Relaxed surfaces of ZrCl4 (P21212)

Miller indices refer to the conventional cell with roughly a = 6.3 Å, b = 6.0 Å, c = 7.2 Å. A slab's termination, or an adsorbate's site, needn't be the most stable one. Unless it was free, the lattice is the bulk crystal's, which may come from another functional.

A (001) slab (16 Cl and 4 Zr atoms), relaxed in r2SCAN+rVV10:
20
Lattice="5.7767 0 0 0 6.0782 0 0 0 27.7397" pbc="T T F"
Cl 4.399 1.068 7.466
Cl 1.378 5.011 7.466
Zr 0 0 8.996
Cl 1.512 1.986 9.283
Cl 4.264 4.092 9.283
Cl 4.399 1.049 11.032
Cl 1.378 5.03 11.032
Zr 2.888 3.039 11.312
Cl 1.499 1.983 12.84
Cl 4.278 4.095 12.84
Cl 4.387 1.056 14.9
Cl 1.39 5.022 14.9
Zr 0 0 16.427
Cl 1.511 1.99 16.708
Cl 4.266 4.088 16.708
Cl 4.401 1.053 18.456
Cl 1.376 5.026 18.456
Zr 2.888 3.039 18.744
Cl 1.51 1.972 20.274
Cl 4.266 4.107 20.274

A (213) slab (48 Cl and 12 Zr atoms), relaxed in r2SCAN+rVV10 with the first 33 atoms held:
60
Lattice="11.1785 0 0 -2.6654 12.7797 0 0 0 30.3478" pbc="T T F"
Cl 8.922 3.007 12.471
Zr 4.45 9.041 12.605
Cl 5.747 4.502 12.652
Cl 6.171 0.874 12.951
Cl 2.972 2.379 13.105
Cl 11.093 0.389 13.446
Zr 8.791 0.668 13.387
Cl 0.602 11.702 13.487
Cl 8.83 9.548 13.764
Cl 5.643 11.035 13.91
Cl 5.937 7.607 14.288
Zr 4.13 0.861 14.422
Cl 2.762 9.102 14.469
Cl 3.186 5.474 14.767
Cl -0.013 6.979 14.922
Zr 5.806 5.268 15.204
Cl 0.283 3.522 15.303
Cl 8.108 4.989 15.263
Cl 8.51 1.368 15.58
Cl 5.323 2.855 15.727
Cl 2.952 12.207 16.105
Zr 1.145 5.461 16.239
Cl 2.442 0.922 16.286
Cl 0.2 10.074 16.584
Cl 8.181 11.579 16.738
Zr 2.821 9.867 17.021
Cl 8.476 8.122 17.12
Cl 5.123 9.589 17.08
Cl 5.525 5.968 17.397
Cl 2.338 7.454 17.544
Cl 2.632 4.027 17.922
Cl -0.543 5.522 18.103
Zr -1.84 10.061 18.056
Cl 8.556 0.787 7.508
Cl 7.422 10.401 7.585
Cl 0.79 0.947 8.461
Zr 7.432 12.4 8.785
Cl 9.322 4.205 9.324
Cl 6.191 5.904 9.382
Cl 6.285 2.395 9.882
Cl -2.08 11.027 10.495
Zr 7.37 4.314 10.62
Cl 6.041 12.66 10.825
Cl 6.451 9.018 11.015
Cl 0.044 8.461 11.165
Cl 3.295 10.556 11.279
Zr 8.97 8.827 11.614
Cl 3.564 7.116 11.681
Cl 8.553 6.432 11.943
Zr 1.999 1.718 18.694
Cl -0.252 2.009 18.991
Cl 2.609 10.596 19.215
Cl -0.478 12.115 19.258
Cl -0.173 8.592 19.627
Cl 7.979 10.136 19.977
Cl 7.976 5.56 20.149
Cl 3.137 2.207 20.649
Zr -1.126 6.519 20.582
Cl 0.461 5 21.355
Cl 9.541 7.571 22.589

A (213) slab (72 Cl and 18 Zr atoms), relaxed in r2SCAN+rVV10 with the first 33 atoms held:
90
Lattice="11.1785 0 0 -2.6654 12.7797 0 0 0 35.7984" pbc="T T F"
Zr 5.806 5.268 15.204
Cl 0.283 3.522 15.303
Cl 8.108 4.989 15.263
Cl 8.51 1.368 15.58
Cl 5.323 2.855 15.727
Cl 2.952 12.207 16.105
Zr 1.145 5.461 16.239
Cl 2.442 0.922 16.286
Cl 0.2 10.074 16.584
Cl 8.181 11.579 16.738
Zr 2.821 9.867 17.021
Cl 8.476 8.122 17.12
Cl 5.123 9.589 17.08
Cl 5.525 5.968 17.397
Cl 2.338 7.454 17.544
Cl 2.632 4.027 17.922
Cl -0.543 5.522 18.103
Zr -1.84 10.061 18.056
Cl -0.119 1.894 18.401
Cl 7.861 3.399 18.555
Zr 2.501 1.687 18.837
Cl 4.803 1.409 18.897
Cl 5.491 12.721 18.937
Cl 2.539 10.567 19.214
Cl -0.647 12.054 19.361
Cl -0.353 8.627 19.739
Zr 9.019 1.881 19.873
Cl 7.65 10.122 19.92
Cl 8.074 6.493 20.218
Cl 4.876 7.999 20.372
Cl 1.818 6.009 20.714
Zr -0.484 6.287 20.654
Cl 5.171 4.541 20.754
Cl 8.91 1.141 7.602
Cl 7.788 10.769 7.57
Zr 7.619 12.637 8.954
Cl 0.966 1.235 9.075
Cl 9.335 4.41 9.383
Cl 6.147 5.997 9.419
Cl 6.323 2.49 9.879
Zr 7.36 4.429 10.64
Cl -2.066 11.062 10.679
Cl 5.987 12.646 10.81
Cl 6.472 9.038 11.087
Cl -0.007 8.428 11.214
Cl 3.268 10.535 11.266
Cl 3.546 7.1 11.688
Zr 8.962 8.872 11.785
Cl 8.509 6.467 12.072
Cl 8.874 2.991 12.439
Zr 4.406 9.034 12.622
Cl 5.747 4.539 12.7
Cl 6.162 0.862 12.956
Cl 2.972 2.384 13.079
Cl 11.079 0.416 13.359
Zr 8.773 0.712 13.375
Cl 0.605 11.714 13.466
Cl 5.65 11.034 13.868
Cl 8.976 9.565 13.961
Cl 5.917 7.644 14.301
Zr 4.122 0.879 14.413
Cl 2.725 9.112 14.463
Cl 3.18 5.478 14.782
Cl -0.002 6.965 14.891
Cl 2.214 2.387 21.032
Cl 10.184 3.86 21.205
Cl 10.45 0.486 21.602
Zr 6.017 6.493 21.698
Cl 7.295 1.941 21.775
Cl 5.089 11.083 22.044
Cl 1.868 12.643 22.182
Cl 2.166 9.091 22.531
Cl -1.225 10.635 22.508
Zr 7.639 10.879 22.494
Cl -0.773 6.954 22.854
Cl 7.241 8.446 23.029
Cl 7.486 4.991 23.365
Cl 4.351 6.528 23.511
Zr 2.913 11.054 23.541
Zr 6.85 2.695 24.153
Cl 4.612 3.047 24.504
Cl 6.944 0.291 24.745
Cl 7.447 11.596 24.696
Cl 4.604 9.607 25.078
Cl 1.48 11.073 25.391
Cl 1.709 6.426 25.558
Zr 3.732 7.484 26.008
Cl 8.085 3.135 26.062
Cl 5.395 6.046 26.768
Cl 3.154 8.499 28.014
